Relaxed crystal structures

Ba6PdTi23O54 (Pm), relaxed in r2SCAN:
{"group": "Pm", "cell": {"a": 6.316, "b": 11.4, "c": 14.559, "beta": 90.08}, "sites": [["Pd", "1a", 0.6608, 0, 0.5314], ["Ba", "1a", 0.2168, 0, 0.2519], ["Ba", "2c", 0.2124, 0.3338, 0.2469], ["Ba", "2c", 0.7718, 0.1643, 0.7429], ["Ba", "1b", 0.7907, 0.5, 0.7536], ["Ti", "2c", 0.6952, 0.3361, 0.5389], ["Ti", "1a", 0.6943, 0, 0.9616], ["Ti", "2c", 0.6953, 0.3328, 0.9621], ["Ti", "1a", 0.2179, 0, 0.6263], ["Ti", "2c", 0.2461, 0.3338, 0.6289], ["Ti", "1a", 0.2449, 0, 0.8716], ["Ti", "2c", 0.2474, 0.3327, 0.872], ["Ti", "2c", 0.3049, 0.1718, 0.4622], ["Ti", "1b", 0.3019, 0.5, 0.4614], ["Ti", "2c", 0.3054, 0.1663, 0.0378], ["Ti", "1b", 0.3053, 0.5, 0.0368], ["Ti", "2c", 0.7532, 0.1688, 0.3711], ["Ti", "1b", 0.75, 0.5, 0.3702], ["Ti", "2c", 0.7526, 0.1663, 0.1278], ["Ti", "1b", 0.7519, 0.5, 0.1272], ["O", "1a", 0.1567, 0, 0.7503], ["O", "2c", 0.1608, 0.3336, 0.7503], ["O", "1a", 0.3481, 0, 0.0106], ["O", "2c", 0.3483, 0.3331, 0.0107], ["O", "1a", 0.3539, 0, 0.4876], ["O", "2c", 0.3466, 0.3349, 0.4887], ["O", "1a", 0.7598, 0, 0.0998], ["O", "2c", 0.7596, 0.3332, 0.0996], ["O", "1a", 0.7598, 0, 0.3973], ["O", "2c", 0.7585, 0.3338, 0.4004], ["O", "1a", 0.9356, 0, 0.5948], ["O", "2c", 0.9373, 0.3352, 0.5964], ["O", "1a", 0.9388, 0, 0.906], ["O", "2c", 0.9392, 0.3346, 0.9057], ["O", "1a", 0.5332, 0, 0.6542], ["O", "2c", 0.5422, 0.3364, 0.651], ["O", "1a", 0.5419, 0, 0.849], ["O", "2c", 0.5432, 0.3328, 0.8493], ["O", "2c", 0.8404, 0.1673, 0.2503], ["O", "1b", 0.8392, 0.5, 0.2493], ["O", "2c", 0.652, 0.1665, 0.9901], ["O", "1b", 0.6518, 0.5, 0.9893], ["O", "2c", 0.6482, 0.1713, 0.5115], ["O", "1b", 0.6505, 0.5, 0.5095], ["O", "2c", 0.2414, 0.1665, 0.9007], ["O", "1b", 0.2423, 0.5, 0.9002], ["O", "2c", 0.2406, 0.1688, 0.5981], ["O", "1b", 0.2389, 0.5, 0.5985], ["O", "2c", 0.0611, 0.1665, 0.4058], ["O", "1b", 0.0593, 0.5, 0.4041], ["O", "2c", 0.0627, 0.167, 0.0957], ["O", "1b", 0.0628, 0.5, 0.0951], ["O", "2c", 0.4566, 0.1686, 0.3492], ["O", "1b", 0.4551, 0.5, 0.3481], ["O", "2c", 0.4578, 0.1664, 0.1512], ["O", "1b", 0.4574, 0.5, 0.1504]]}

Ba5PtTi24O54 (Pmm2), relaxed in r2SCAN:
{"group": "Pmm2", "cell": {"a": 11.241, "b": 14.555, "c": 6.363}, "sites": [["Pt", "1a", 0, 0, 0.4546], ["Ba", "2e", 0.3158, 0, 0.2181], ["Ba", "2f", 0.1667, 0.5, 0.7907], ["Ba", "1d", 0.5, 0.5, 0.7844], ["Ti", "2g", 0, 0.29, 0.6997], ["Ti", "4i", 0.3335, 0.2884, 0.6936], ["Ti", "2g", 0, 0.3785, 0.251], ["Ti", "4i", 0.3329, 0.3774, 0.2459], ["Ti", "4i", 0.1639, 0.2092, 0.3148], ["Ti", "2h", 0.5, 0.2087, 0.3031], ["Ti", "4i", 0.1647, 0.1217, 0.7772], ["Ti", "2h", 0.5, 0.1204, 0.7506], ["O", "1b", 0, 0.5, 0.1665], ["O", "2f", 0.3321, 0.5, 0.1651], ["O", "2g", 0, 0.2418, 0.3494], ["O", "4i", 0.3319, 0.2367, 0.3546], ["O", "2g", 0, 0.1573, 0.7925], ["O", "4i", 0.3315, 0.1501, 0.7493], ["O", "2g", 0, 0.3507, 0.9362], ["O", "4i", 0.3321, 0.3471, 0.9355], ["O", "2g", 0, 0.402, 0.5424], ["O", "4i", 0.3324, 0.4003, 0.5402], ["O", "2e", 0.1833, 0, 0.8427], ["O", "1c", 0.5, 0, 0.8383], ["O", "4i", 0.1656, 0.2582, 0.6498], ["O", "2h", 0.5, 0.2607, 0.6535], ["O", "4i", 0.1664, 0.3458, 0.2399], ["O", "2h", 0.5, 0.347, 0.2397], ["O", "4i", 0.1787, 0.1544, 0.0705], ["O", "2h", 0.5, 0.1557, 0.0571], ["O", "4i", 0.1397, 0.0935, 0.4682], ["O", "2h", 0.5, 0.0983, 0.4564]]}

Ba7PtTi32O72 (Amm2), relaxed in r2SCAN:
{"group": "Amm2", "cell": {"a": 14.565, "b": 15.028, "c": 12.71}, "sites": [["Pt", "2a", 0, 0, 0.2242], ["Ba", "2a", 0, 0, 0.6137], ["Ba", "4d", 0, 0.2312, 0.1049], ["Ba", "4e", 0.5, 0.1248, 0.396], ["Ba", "4e", 0.5, 0.3749, 0.3933], ["Ti", "4c", 0.2897, 0, 0.3495], ["Ti", "4c", 0.2888, 0, 0.8486], ["Ti", "8f", 0.2885, 0.2489, 0.3469], ["Ti", "4c", 0.3787, 0, 0.1245], ["Ti", "4c", 0.3777, 0, 0.6252], ["Ti", "8f", 0.3777, 0.2493, 0.1233], ["Ti", "8f", 0.2095, 0.1224, 0.1531], ["Ti", "8f", 0.2104, 0.3738, 0.1568], ["Ti", "8f", 0.1222, 0.1241, 0.3855], ["Ti", "8f", 0.1209, 0.3755, 0.3794], ["O", "2b", 0.5, 0, 0.0806], ["O", "2b", 0.5, 0, 0.5847], ["O", "4e", 0.5, 0.2481, 0.0821], ["O", "4c", 0.2418, 0, 0.173], ["O", "4c", 0.2393, 0, 0.6751], ["O", "8f", 0.2371, 0.2481, 0.178], ["O", "4c", 0.1565, 0, 0.3933], ["O", "4c", 0.1516, 0, 0.884], ["O", "8f", 0.1499, 0.2472, 0.3745], ["O", "4c", 0.3503, 0, 0.4686], ["O", "4c", 0.3475, 0, 0.9682], ["O", "8f", 0.3465, 0.248, 0.4683], ["O", "4c", 0.4018, 0, 0.2706], ["O", "4c", 0.4011, 0, 0.7718], ["O", "8f", 0.4005, 0.2483, 0.2707], ["O", "4d", 0, 0.1277, 0.4251], ["O", "4d", 0, 0.366, 0.4172], ["O", "8f", 0.2587, 0.1237, 0.3247], ["O", "8f", 0.2606, 0.3744, 0.3268], ["O", "8f", 0.3464, 0.1248, 0.1186], ["O", "8f", 0.3481, 0.3743, 0.122], ["O", "8f", 0.1562, 0.134, 0.0313], ["O", "8f", 0.1542, 0.3718, 0.0341], ["O", "8f", 0.0933, 0.1052, 0.2319], ["O", "8f", 0.0993, 0.377, 0.2317]]}

Ba7Ti32TeO72 (Amm2), relaxed in r2SCAN:
{"group": "Amm2", "cell": {"a": 14.598, "b": 15.079, "c": 12.698}, "sites": [["Te", "2a", 0, 0, 0.215], ["Ba", "2a", 0, 0, 0.614], ["Ba", "4d", 0, 0.2353, 0.1024], ["Ba", "4e", 0.5, 0.1248, 0.3946], ["Ba", "4e", 0.5, 0.375, 0.394], ["Ti", "4c", 0.2891, 0, 0.3489], ["Ti", "4c", 0.2889, 0, 0.848], ["Ti", "8f", 0.289, 0.2494, 0.347], ["Ti", "4c", 0.3791, 0, 0.1246], ["Ti", "4c", 0.3782, 0, 0.6244], ["Ti", "8f", 0.3784, 0.2503, 0.1235], ["Ti", "8f", 0.2124, 0.1238, 0.151], ["Ti", "8f", 0.2112, 0.3742, 0.1567], ["Ti", "8f", 0.1233, 0.1259, 0.3855], ["Ti", "8f", 0.121, 0.3758, 0.3789], ["O", "2b", 0.5, 0, 0.0797], ["O", "2b", 0.5, 0, 0.5832], ["O", "4e", 0.5, 0.2499, 0.0811], ["O", "4c", 0.2415, 0, 0.1732], ["O", "4c", 0.2396, 0, 0.6745], ["O", "8f", 0.2392, 0.2491, 0.1765], ["O", "4c", 0.155, 0, 0.3873], ["O", "4c", 0.151, 0, 0.8819], ["O", "8f", 0.1515, 0.2483, 0.3763], ["O", "4c", 0.3489, 0, 0.4686], ["O", "4c", 0.3462, 0, 0.9686], ["O", "8f", 0.3465, 0.2492, 0.4684], ["O", "4c", 0.4017, 0, 0.2707], ["O", "4c", 0.401, 0, 0.7716], ["O", "8f", 0.4012, 0.2495, 0.2708], ["O", "4d", 0, 0.1311, 0.422], ["O", "4d", 0, 0.3657, 0.416], ["O", "8f", 0.2604, 0.1245, 0.326], ["O", "8f", 0.2605, 0.3749, 0.3253], ["O", "8f", 0.3487, 0.1251, 0.1194], ["O", "8f", 0.3487, 0.3748, 0.1211], ["O", "8f", 0.1585, 0.1326, 0.0293], ["O", "8f", 0.1544, 0.3733, 0.0332], ["O", "8f", 0.0981, 0.1164, 0.2296], ["O", "8f", 0.0998, 0.3763, 0.2303]]}
